Relaxed surfaces of BaTcO3 (Pm-3m)

Miller indices refer to the conventional cell with roughly a = 4.0 Å. A slab's termination, or an adsorbate's site, needn't be the most stable one. Unless it was free, the lattice is the bulk crystal's, which may come from another functional.

A (100) slab (6 Ba, 18 O and 6 Tc atoms), relaxed in r2SCAN with the first 10 atoms held:
30
Lattice="5.7032 0 0 0 5.7032 0 0 0 25.8819" pbc="T T F"
Ba 0 0 11.933
O 2.852 0 11.933
O 0 2.852 11.933
Ba 2.852 2.852 11.933
Tc 2.852 0 13.949
O 1.426 1.426 13.949
O 4.277 1.426 13.949
Tc 0 2.852 13.949
O 1.426 4.277 13.949
O 4.277 4.277 13.949
O 2.852 0 7.873
O 0 2.852 7.873
Ba 0 0 7.975
Ba 2.852 2.852 7.975
O 1.426 1.426 9.85
O 4.277 1.426 9.85
O 1.426 4.277 9.85
O 4.277 4.277 9.85
Tc 2.852 0 9.857
Tc 0 2.852 9.857
O 2.852 0 15.98
O 0 2.852 15.98
Ba 0 0 16.074
Ba 2.852 2.852 16.074
Tc 2.852 0 17.893
Tc 0 2.852 17.893
O 1.426 1.426 17.968
O 4.277 1.426 17.968
O 1.426 4.277 17.968
O 4.277 4.277 17.968

A (211) slab (14 Ba, 42 O and 14 Tc atoms), relaxed in r2SCAN:
70
Lattice="5.7032 0 0 0 13.9699 0 0 0 27.3246" pbc="T T F"
O 2.77 2.582 7.512
O 2.77 9.567 7.512
Ba 2.771 0.204 8.61
Ba 2.771 7.189 8.61
Tc 2.771 3.813 8.771
Tc 2.771 10.799 8.771
O 5.623 0.214 8.869
O 5.623 7.199 8.869
O 1.302 4.759 9.427
O 4.241 4.76 9.424
O 1.302 11.744 9.427
O 4.241 11.745 9.424
O 2.772 2.264 10.305
Tc 5.622 5.949 10.297
O 2.772 9.249 10.305
Tc 5.622 12.934 10.297
Ba 5.623 2.383 10.393
Ba 5.623 9.368 10.393
O 1.362 0.002 11.191
O 4.18 0.002 11.191
O 1.362 6.987 11.191
O 4.18 6.987 11.191
Tc 2.771 1.175 11.996
O 5.623 4.655 12.015
Tc 2.771 8.16 11.996
O 5.623 11.64 12.015
Ba 2.771 4.694 12.072
Ba 2.771 11.679 12.072
O 1.347 2.343 12.811
O 4.195 2.342 12.811
O 1.347 9.328 12.811
O 4.195 9.327 12.811
O 2.771 0 13.662
Ba 5.623 0 13.662
Tc 5.623 3.492 13.662
O 2.771 6.985 13.662
Ba 5.623 6.985 13.662
Tc 5.623 10.477 13.662
O 1.347 4.642 14.514
O 4.195 4.643 14.514
O 1.347 11.627 14.514
O 4.195 11.628 14.514
Ba 2.771 2.291 15.252
O 5.623 2.33 15.31
Tc 2.771 5.81 15.329
Ba 2.771 9.276 15.252
O 5.623 9.315 15.31
Tc 2.771 12.795 15.329
O 1.362 6.983 16.134
O 4.18 6.983 16.134
O 1.362 13.968 16.134
O 4.18 13.968 16.133
Ba 5.623 4.602 16.932
Ba 5.623 11.587 16.932
Tc 5.622 1.036 17.027
O 2.772 4.721 17.019
Tc 5.622 8.021 17.027
O 2.772 11.706 17.019
O 1.302 2.226 17.898
O 4.241 2.225 17.901
O 1.302 9.211 17.898
O 4.241 9.21 17.901
O 5.623 6.771 18.456
O 5.623 13.756 18.456
Tc 2.771 3.172 18.554
Tc 2.771 10.156 18.554
Ba 2.771 6.781 18.714
Ba 2.771 13.766 18.714
O 2.77 4.403 19.813
O 2.77 11.388 19.813

A (210) slab (12 Ba, 36 O and 12 Tc atoms), relaxed in r2SCAN:
60
Lattice="8.0656 0 0 -4.0328 9.0176 0 0 0 26.6211" pbc="T T F"
O -1.996 7.056 7.675
Ba 4.007 1.986 8.014
O 2.148 3.745 8.858
O 5.893 3.754 8.856
O 0.014 8.424 8.939
Tc -2.012 8.178 9.032
O 4.008 8.085 9.093
Ba -0.044 5.274 9.249
Tc 2.097 8.344 9.193
O 6.104 1.173 9.349
O 1.949 1.008 9.514
Ba 4.058 5.43 9.675
O 1.853 6.92 10.41
Tc 1.976 2.801 10.524
Tc 6.077 2.815 10.515
O 4.029 2.652 10.583
O -0.004 2.895 10.591
O -1.889 7.207 10.597
O 6.002 4.544 11.529
Ba 0.043 0.115 11.606
Ba 4.019 0.059 11.593
O 2.068 4.481 11.557
O 4.029 6.37 12.322
O 1.974 1.749 12.408
O 6.107 1.771 12.389
O -0.01 6.261 12.445
Tc 1.992 6.271 12.38
Tc -2.007 6.283 12.458
O 1.992 8.121 13.243
Ba 0.005 3.625 13.316
Ba 4.027 3.589 13.305
O -1.992 8.111 13.378
Tc 2.041 0.943 14.241
Tc 6.04 0.931 14.163
O 4.042 0.953 14.176
O -2.074 5.443 14.232
O 2.059 5.465 14.213
O 0.004 0.844 14.299
Ba 3.99 7.099 15.015
Ba 0.014 7.155 15.028
O 1.964 2.733 15.064
O 6.096 2.671 15.092
O 5.922 0.008 16.024
O 4.037 4.319 16.03
O 0.004 4.562 16.038
Tc 2.056 4.413 16.097
Tc 6.021 4.399 16.106
O 2.18 0.294 16.211
Ba -0.025 1.784 16.946
O 2.084 6.206 17.107
O -2.072 6.041 17.272
Ba 4.077 1.94 17.372
Tc -2.097 7.888 17.428
O 4.058 8.146 17.528
Tc 2.012 8.053 17.589
O -0.014 7.808 17.682
O 1.885 3.469 17.764
O 6.205 3.46 17.765
Ba 0.026 5.228 18.608
O 6.029 0.158 18.946

A (310) slab (16 Ba, 48 O and 16 Tc atoms), relaxed in r2SCAN:
80
Lattice="8.0656 0 0 0 12.7528 0 0 0 26.0022" pbc="T T F"
O 2.229 9.47 6.64
Tc 2.029 10.429 8.019
Ba 7.959 4.008 8.059
O 1.974 12.181 8.465
O 5.996 12.391 8.535
O 1.791 5.824 8.584
O 6.122 5.83 8.607
Ba 4.015 7.424 9.035
O 8.032 1.441 9.094
Ba 7.942 7.638 9.209
Tc 1.997 1.332 9.317
O 3.961 1.289 9.3
Tc 5.971 1.264 9.296
O 1.99 9.54 9.64
O 1.943 3.208 9.718
O 6.034 3.256 9.826
O 5.967 9.475 9.831
Tc 1.983 5.137 10.388
Tc 5.967 5.112 10.406
O 3.975 5.184 10.438
Ba 4.14 11.435 10.379
Ba 7.858 11.469 10.371
O 8.007 5.093 10.48
O 1.956 7.04 11.036
O 1.838 0.597 11.055
O 5.992 7.018 11.117
O 6.079 0.764 11.174
O 8.019 8.942 11.64
Ba 3.979 2.654 11.74
Tc 1.966 8.921 11.698
O 3.965 8.916 11.685
Tc 5.982 8.91 11.686
Ba 8.018 2.631 11.782
O 1.961 10.852 12.232
O 1.994 4.446 12.34
O 5.996 10.892 12.331
O 5.963 4.423 12.449
O 3.973 0.027 12.926
Tc 5.992 0.032 13.041
Ba 3.975 6.387 13.006
Ba 8.008 6.367 12.995
Tc 1.959 12.722 12.961
O 8.006 12.727 13.076
O 1.93 8.331 13.553
O 1.963 1.862 13.671
O 6.027 8.308 13.662
O 5.993 1.902 13.77
Ba 3.986 10.123 14.22
Tc 1.949 3.844 14.316
Tc 5.999 3.833 14.303
O 7.998 3.838 14.317
Ba 8.012 10.1 14.261
O 3.986 3.812 14.362
O 2.046 11.989 14.828
O 1.959 5.736 14.885
O 5.87 12.157 14.947
O 5.989 5.714 14.966
O 3.975 7.66 15.522
Ba 0.107 1.319 15.623
Ba 3.825 1.285 15.63
Tc 1.934 7.642 15.596
Tc 6.016 7.617 15.613
O 8.008 7.57 15.564
O 1.934 3.279 16.17
O 2.001 9.498 16.176
O 5.976 9.545 16.284
O 6.024 3.214 16.363
Tc 6.03 11.422 16.685
Tc 1.938 11.49 16.706
O 7.994 11.465 16.701
Ba 3.909 5.116 16.792
O 3.999 11.313 16.907
Ba 8.048 5.33 16.966
O 2.089 6.924 17.395
O 5.824 6.93 17.418
O 1.964 0.363 17.466
O 6.007 0.572 17.536
Ba 3.926 8.746 17.942
Tc 6.057 2.325 17.983
O 6.241 3.283 19.364

A (100) slab (12 Ba, 36 O and 12 Tc atoms), relaxed in r2SCAN:
60
Lattice="5.7032 0 0 0 11.4064 0 0 0 27.8983" pbc="T T F"
O 0 8.752 7.904
O 2.852 11.231 7.909
Ba 2.852 8.611 7.995
Ba 0 11.356 7.997
Tc 2.852 0.065 9.808
O 1.37 1.445 9.811
O 4.334 1.445 9.811
O 1.483 7.114 9.796
O 4.22 7.114 9.796
Tc 0 8.497 9.813
O 1.428 9.986 9.919
O 4.275 9.986 9.919
Tc 0 2.912 10.041
O 1.423 4.278 9.971
O 4.28 4.278 9.971
Tc 2.852 5.652 10.027
O 2.852 0.074 11.949
O 0 2.764 11.943
Ba 2.852 2.814 11.891
Ba 0 5.768 11.897
O 2.852 5.772 11.921
O 0 8.487 11.931
Ba 2.852 8.594 11.911
Ba 0 11.342 11.904
Tc 2.852 0.009 13.908
Tc 0 2.852 13.949
O 1.422 4.271 13.902
O 4.281 4.271 13.902
Tc 0 8.555 13.949
O 1.43 9.986 13.916
O 4.273 9.986 13.916
O 1.422 1.432 13.997
O 4.281 1.432 13.997
Tc 2.852 5.694 13.99
O 1.43 7.123 13.983
O 4.273 7.123 13.983
O 2.852 5.629 15.95
O 0 2.939 15.956
Ba 2.852 2.889 16.007
Ba 0 5.767 15.994
Ba 2.852 8.516 15.987
O 0 8.623 15.967
Ba 0 11.341 16.001
O 2.852 11.337 15.978
Tc 2.852 0.051 17.871
O 1.423 1.426 17.927
O 4.28 1.426 17.927
Tc 0 2.792 17.858
O 1.428 7.124 17.979
O 4.275 7.124 17.979
O 1.37 4.258 18.088
O 4.334 4.258 18.088
Tc 2.852 5.638 18.09
Tc 0 8.613 18.085
O 1.483 9.995 18.102
O 4.22 9.995 18.102
Ba 0 5.754 19.902
Ba 2.852 8.498 19.903
O 2.852 5.878 19.989
O 0 8.357 19.994
